Relaxed structures from a DFT study of interstitial Au in Al2O3 (R-3c)

They can include metastable forms, forms that only their symmetry keeps from distorting, and reference structures, such as a clean host or a free molecule. Many lattices were held, and may come from another functional. Learned potentials proposed many of the starting structures, and made any amorphous part.

A supercell with the defect (76 Al, 1 Au and 114 O atoms, charge +1), relaxed in r2SCAN:
191
Lattice="4.7596 10.9917 -4.3321 7.1393 -9.6178 -4.3321 -11.8989 -1.374 -4.3321" pbc="T T T"
Al 0.007 0.006 -11.056
Al -0.003 -2.736 -10.581
Al -2.328 1.319 -10.578
Al 2.382 1.365 -10.593
Au -4.741 5.61 -9.885
O -0.931 -4.116 -9.756
O 1.651 -2.856 -9.755
O -3.318 -0.007 -9.752
O 4.03 1.25 -9.752
O -3.26 2.771 -9.777
O -0.833 4.01 -9.769
O -3.11 -5.377 -9.747
O -3.118 -2.857 -9.748
O -0.745 -1.26 -9.741
O 4.034 -1.263 -9.748
O 1.455 0.005 -9.739
O 6.216 0 -9.743
O -0.728 1.245 -9.733
O 1.695 2.848 -9.732
O -2.711 5.294 -9.704
Al -4.753 -5.498 -8.904
Al -0.026 -5.488 -8.911
Al -2.376 -1.393 -8.898
Al 2.379 -1.368 -8.908
Al 7.134 -1.377 -8.906
Al 0.055 2.708 -8.899
Al 4.742 2.712 -8.933
Al -2.353 6.897 -8.907
Al -4.765 2.696 -8.527
Al -4.75 -8.238 -8.421
Al -2.385 -4.123 -8.417
Al 2.372 -4.097 -8.432
Al -4.747 -0.066 -8.398
Al -0.003 -0.022 -8.414
Al 4.752 -0.017 -8.429
Al 9.496 0.006 -8.434
Al 2.381 4.125 -8.424
Al -2.266 4.155 -8.359
Al -4.799 8.323 -8.438
O -3.848 -9.597 -7.555
O -6.434 -8.38 -7.577
O -1.645 -8.35 -7.577
O -4.02 -6.761 -7.581
O 0.716 -6.759 -7.623
O -6.192 -5.497 -7.607
O -1.461 -5.503 -7.587
O 3.316 -5.484 -7.634
O -4.023 -4.24 -7.576
O 0.717 -4.23 -7.604
O 5.491 -4.226 -7.584
O -6.396 -2.633 -7.593
O -1.651 -2.636 -7.592
O 3.108 -2.633 -7.592
O 7.871 -2.634 -7.574
O -3.83 -1.399 -7.577
O 0.921 -1.378 -7.591
O 5.689 -1.372 -7.583
O 10.425 -1.369 -7.586
O -6.403 -0.096 -7.597
O -1.658 -0.116 -7.585
O 3.105 -0.108 -7.592
O 7.864 -0.118 -7.585
O 0.728 1.475 -7.583
O 5.476 1.493 -7.58
O 10.21 1.501 -7.575
O -1.466 2.723 -7.582
O 3.325 2.753 -7.584
O 7.935 2.796 -7.564
O 0.738 3.997 -7.568
O 5.602 4.043 -7.58
O -6.423 5.584 -7.587
O 3.095 5.603 -7.584
O -3.829 6.901 -7.582
O 0.932 6.869 -7.574
O -1.636 8.136 -7.583
O -4.031 9.75 -7.573
O -4.038 1.418 -7.511
O -6.235 2.74 -7.464
O -3.978 3.991 -7.519
O -1.605 5.622 -7.516
O -6.436 8.153 -7.525
Al 2.38 -6.857 -6.931
Al -7.081 -6.833 -6.772
Al -4.753 5.524 -6.75
Al 4.73 5.584 -6.777
Al -2.374 -6.871 -6.738
Al -4.758 -2.767 -6.731
Al 0.002 -2.75 -6.746
Al 4.748 -2.746 -6.743
Al 9.515 -2.745 -6.732
Al -7.168 1.349 -6.707
Al -2.361 1.347 -6.71
Al 7.108 1.291 -6.741
Al 2.364 1.35 -6.737
Al 0.03 5.498 -6.713
Al -2.383 9.607 -6.744
Al 7.131 4.137 -6.518
Al 2.371 -9.641 -6.282
Al -0.004 -5.472 -6.272
Al 4.774 -5.479 -6.276
Al -7.149 -1.389 -6.26
Al -2.374 -1.388 -6.253
Al 2.378 -1.39 -6.254
Al 7.135 -1.403 -6.256
Al -9.525 2.758 -6.254
Al -2.364 6.873 -6.251
Al 2.371 6.88 -6.26
Al -4.744 -5.515 -6.245
Al 0.005 2.745 -6.25
Al 4.669 2.719 -6.239
Al -4.768 2.747 -6.07
O 1.613 -8.15 -5.492
O 3.873 -6.928 -5.528
O 1.679 -5.592 -5.519
O -0.768 -4.002 -5.467
O 4.056 -1.469 -5.47
O 6.425 2.678 -5.457
O 3.991 -9.702 -5.396
O 6.429 -8.127 -5.417
O -0.888 -6.862 -5.401
O -3.098 -5.62 -5.41
O 6.404 -5.611 -5.408
O -5.452 -4.008 -5.408
O 4.023 -4.041 -5.413
O 6.219 -2.756 -5.42
O -8.066 -2.744 -5.421
O -3.296 -2.746 -5.409
O 1.44 -2.748 -5.444
O -5.489 -1.491 -5.424
O -0.737 -1.479 -5.423
O -10.234 -1.341 -5.421
O -7.855 0.114 -5.412
O -3.099 0.098 -5.412
O 1.653 0.107 -5.425
O 6.408 0.115 -5.415
O -10.445 1.41 -5.407
O -5.682 1.354 -5.374
O -0.918 1.369 -5.419
O 3.83 1.357 -5.411
O -7.881 2.631 -5.409
O -3.094 2.629 -5.39
O 1.648 2.622 -5.421
O -5.495 4.25 -5.392
O -0.717 4.229 -5.411
O 3.964 4.204 -5.425
O 6.139 5.095 -5.365
O -3.3 5.505 -5.423
O 1.459 5.505 -5.407
O 4.053 6.739 -5.417
O -0.721 6.763 -5.396
O 1.645 8.36 -5.412
O 6.176 8.752 -5.406
O 3.775 9.662 -5.401
Al 4.809 -8.249 -4.616
Al -2.376 -4.121 -4.582
Al -4.749 -0.031 -4.579
Al 0.006 -0.006 -4.573
Al 4.744 -0.019 -4.569
Al -9.515 0.052 -4.575
Al -2.361 4.14 -4.58
Al 2.345 4.107 -4.569
Al 4.696 8.282 -4.556
Al 2.401 -6.873 -4.492
Al 2.355 -4.079 -4.454
Al -4.743 -2.756 -4.089
Al -0.01 -2.741 -4.118
Al 4.765 -2.744 -4.121
Al -7.143 1.356 -4.085
Al -2.355 1.37 -4.082
Al 2.371 1.363 -4.079
Al 0.002 5.507 -4.081
Al 4.713 5.452 -4.077
O 0.824 -4.169 -3.401
O 3.137 -2.777 -3.398
O 3.13 -5.629 -3.326
O 0.719 -1.237 -3.283
O -6.217 -0.018 -3.251
O 3.311 0.002 -3.255
O -4.03 1.249 -3.288
O 0.721 1.277 -3.265
O -1.637 2.869 -3.26
O 0.917 4.127 -3.25
O -1.652 -2.857 -3.244
O -4.025 -1.266 -3.246
O -1.462 0.009 -3.241
O 3.101 2.854 -3.244
O 3.093 5.381 -3.243
Al 2.386 -1.427 -2.455
Al -2.37 -1.366 -2.411
Al 0.006 2.75 -2.409
Al 0.036 -0.003 -1.922
